Relaxed structures: Imma BaPbO3(121) on Fm-3m BaF2(110)

1 cell of BaPbO3(121) on 2 of BaF2(110), with [1-11] along [001]; the film is strained by +2.2% and +1.1% in the plane and −1.3% along its normal. The learned potential PET-MAD placed the film on the substrate, for up to three pairs of terminations. DFT then relaxed up to 6 Å on each side of the interface, with the rest of the substrate held and the rest of the film rigid, and the same atoms of each slab alone.

The interface (34 Ba, 36 F, 48 O and 16 Pb atoms), relaxed in r2SCAN+rVV10:
134
Lattice="0 6.1552 0 -8.7048 0 0 0 0 56" pbc="T T F"
F -6.528 1.424 6.728
F -2.176 1.424 6.728
F -6.527 4.73 6.718
F -2.175 4.73 6.718
Ba -4.354 0 6.806
Ba -0.001 0 6.806
Ba -6.531 3.079 8.783
Ba -2.179 3.079 8.783
F -4.352 1.529 8.863
F 0 1.529 8.863
F -4.354 4.629 8.862
F -0.001 4.629 8.862
F -6.53 1.545 11.025
F -2.177 1.545 11.025
F -6.528 4.61 11.025
F -2.176 4.61 11.025
Ba -4.354 0.001 11.057
Ba -0.002 0.001 11.057
F -4.352 1.539 13.223
F 0 1.539 13.223
Ba -6.529 3.078 13.223
Ba -2.176 3.078 13.223
F -4.352 4.616 13.223
F 0 4.616 13.223
Ba -4.352 0 15.399
Ba 0 0 15.399
F -6.529 1.539 15.399
F -2.176 1.539 15.399
F -6.529 4.616 15.399
F -2.176 4.616 15.399
F -4.352 1.539 17.576
F 0 1.539 17.576
Ba -6.529 3.078 17.576
Ba -2.176 3.078 17.576
F -4.352 4.616 17.576
F 0 4.616 17.576
Ba 0.001 0.008 19.739
Ba -4.356 6.145 19.738
F -6.519 1.544 19.773
F -2.189 1.546 19.774
F -6.541 4.605 19.779
F -2.166 4.611 19.77
F -8.704 1.519 21.895
F -4.358 1.571 21.915
F -4.349 4.629 21.893
F -0.006 4.577 21.917
Ba -6.534 3.071 22.013
Ba -2.182 3.077 21.994
Ba -4.371 0.136 24.014
Ba -0.007 6.007 24.018
F -6.737 1.558 24.245
F -1.976 1.565 24.181
F -6.317 4.579 24.198
F -2.382 4.568 24.252
O -4.313 1.589 26.152
O -8.625 4.55 26.152
Ba -2.039 2.976 26.614
Ba -6.391 3.165 26.753
O -1.976 0.324 27.431
Pb -4.167 0.079 27.544
O -6.329 5.833 27.537
Pb -8.536 6.057 27.552
O -8.395 1.937 28.241
O -3.947 4.208 28.252
O -4.255 1.144 29.317
O -8.688 4.976 29.313
Pb -8.534 3.053 30.221
Pb -4.193 3.074 30.221
O -6.357 3.309 30.188
Ba -2.034 0.03 30.411
Ba -6.36 6.078 30.406
O -2.011 2.841 30.456
O -4.158 4.85 31.543
O -8.3 1.304 31.552
O -4.473 1.756 31.986
O -8.615 4.373 32.003
O -2.046 0.249 33.105
Pb -8.576 0.01 33.263
Pb -4.226 0.011 33.264
Ba -6.417 3.111 33.271
Ba -2.031 3.068 33.255
O -6.404 5.92 33.417
O -8.54 1.799 34.523
O -3.977 4.409 34.533
O -4.292 1.323 34.983
O -0.15 4.861 34.966
O -6.428 3.354 36.085
Ba -6.413 0.018 36.236
Pb -8.607 3.115 36.245
Pb -4.253 3.115 36.243
Ba -2.094 0.06 36.252
O -2.081 2.869 36.397
O -8.358 1.359 37.513
O -4.217 4.904 37.504
O -4.532 1.81 37.947
O -8.673 4.427 37.964
O -2.105 0.303 39.066
Pb -8.635 0.065 39.224
Pb -4.284 0.065 39.225
Ba -2.09 3.122 39.216
Ba -6.476 3.165 39.232
O -6.463 5.974 39.378
O -8.598 1.854 40.484
O -4.035 4.463 40.494
O -4.35 1.377 40.944
O -0.209 4.915 40.927
O -6.486 3.408 42.046
Ba -6.471 0.072 42.197
Ba -2.152 0.114 42.213
Pb -8.665 3.17 42.205
Pb -4.311 3.17 42.204
O -2.139 2.924 42.358
O -8.417 1.413 43.474
O -4.275 4.958 43.465
O -4.59 1.864 43.908
O -0.027 4.482 43.925
Pb -8.688 0.095 45.198
Pb -4.357 0.131 45.202
O -2.169 0.335 45.155
Ba -6.526 3.219 45.165
Ba -2.144 3.165 45.157
O -6.528 6.021 45.381
O -8.614 1.917 46.281
O -4.159 4.473 46.286
O -4.494 1.441 47.1
O -0.205 4.921 47.103
O -6.563 3.434 47.998
O -2.219 2.91 48.066
Pb -0.013 3.016 48.111
Pb -4.355 3.363 48.102
Ba -6.568 0.052 48.222
Ba -2.224 0.171 48.23
O -8.647 1.318 49.248
O -4.311 5.056 49.247

The strained slab of Imma BaPbO3(121) alone (16 Ba, 48 O and 16 Pb atoms), relaxed in r2SCAN+rVV10:
80
Lattice="0 6.1552 0 -8.7048 0 0 0 0 38.4" pbc="T T F"
O -4.218 1.856 7.699
O -8.556 4.271 7.692
Ba -1.954 3.001 8.719
Ba -6.317 3.121 8.724
Pb -4.165 0.162 8.828
Pb -8.526 5.958 8.831
O -1.963 0.237 8.892
O -6.316 5.902 8.949
O -8.396 1.722 9.869
O -3.986 4.404 9.879
O -0.004 4.844 10.649
O -4.26 1.254 10.663
O -6.357 3.302 11.583
Pb -8.525 3.039 11.736
Pb -4.192 3.079 11.736
Ba -2.033 0.004 11.776
O -2.008 2.833 11.803
Ba -6.354 6.103 11.765
O -8.294 1.3 13.023
O -4.152 4.845 13.013
O -4.468 1.751 13.456
O -8.609 4.368 13.473
O -2.04 0.245 14.575
Pb -8.57 0.006 14.733
Pb -4.22 0.006 14.734
Ba -6.412 3.106 14.742
Ba -2.025 3.064 14.726
O -6.398 5.915 14.887
O -8.534 1.794 15.994
O -3.971 4.404 16.003
O -0.144 4.856 16.437
O -4.286 1.318 16.454
O -6.422 3.349 17.555
Ba -6.407 0.013 17.706
Ba -2.088 0.056 17.722
Pb -8.601 3.111 17.715
Pb -4.247 3.111 17.714
O -2.075 2.865 17.868
O -8.352 1.354 18.984
O -4.211 4.899 18.974
O -4.526 1.806 19.417
O -8.667 4.423 19.434
O -2.099 0.299 20.536
Pb -8.629 0.06 20.694
Pb -4.278 0.06 20.695
Ba -2.084 3.118 20.686
Ba -6.47 3.16 20.703
O -6.457 5.969 20.848
O -8.592 1.849 21.955
O -4.029 4.459 21.964
O -4.344 1.372 22.415
O -0.203 4.91 22.398
O -6.48 3.404 23.516
Ba -6.465 0.067 23.667
Ba -2.147 0.11 23.683
Pb -8.659 3.165 23.676
Pb -4.306 3.165 23.675
O -2.133 2.919 23.829
O -8.411 1.408 24.945
O -4.269 4.954 24.935
O -4.584 1.86 25.378
O -0.021 4.477 25.395
O -2.163 0.331 26.626
Ba -6.52 3.214 26.636
Ba -2.138 3.161 26.627
Pb -8.682 0.09 26.668
Pb -4.351 0.126 26.672
O -6.522 6.016 26.852
O -8.608 1.913 27.751
O -4.153 4.468 27.757
O -4.488 1.437 28.57
O -0.199 4.917 28.573
O -2.213 2.906 29.537
O -6.557 3.429 29.468
Pb -0.008 3.011 29.582
Pb -4.349 3.358 29.572
Ba -6.562 0.047 29.693
Ba -2.218 0.166 29.701
O -8.641 1.314 30.718
O -4.306 5.052 30.718
